Relaxed crystal structures

MgNi4P2 (P42/mnm), relaxed in r2SCAN:
{"group": "P4_2/mnm", "cell": {"a": 6.986, "c": 3.451}, "sites": [["Mg", "2a", 0, 0, 0], ["Ni", "8i", 0.1768, 0.572, 0], ["P", "4f", 0.269, 0.269, 0]]}

Ni5CuP (P4/mmm), relaxed in r2SCAN:
{"group": "P4/mmm", "cell": {"a": 3.543, "c": 6.165}, "sites": [["Ni", "1a", 0, 0, 0], ["Ni", "4i", 0, 0.5, 0.2869], ["Cu", "1c", 0.5, 0.5, 0], ["P", "1b", 0, 0, 0.5]]}

SrNi4P2 (P42/mnm), relaxed in r2SCAN:
{"group": "P4_2/mnm", "cell": {"a": 7.351, "c": 3.498}, "sites": [["Sr", "2a", 0, 0, 0], ["Ni", "8i", 0.1608, 0.5838, 0], ["P", "4f", 0.2746, 0.2746, 0]]}

Ni5CuP (P4/mmm), relaxed in PBE:
{"group": "P4/mmm", "cell": {"a": 3.591, "c": 6.227}, "sites": [["Ni", "1a", 0, 0, 0], ["Ni", "4i", 0, 0.5, 0.2879], ["Cu", "1c", 0.5, 0.5, 0], ["P", "1b", 0, 0, 0.5]]}
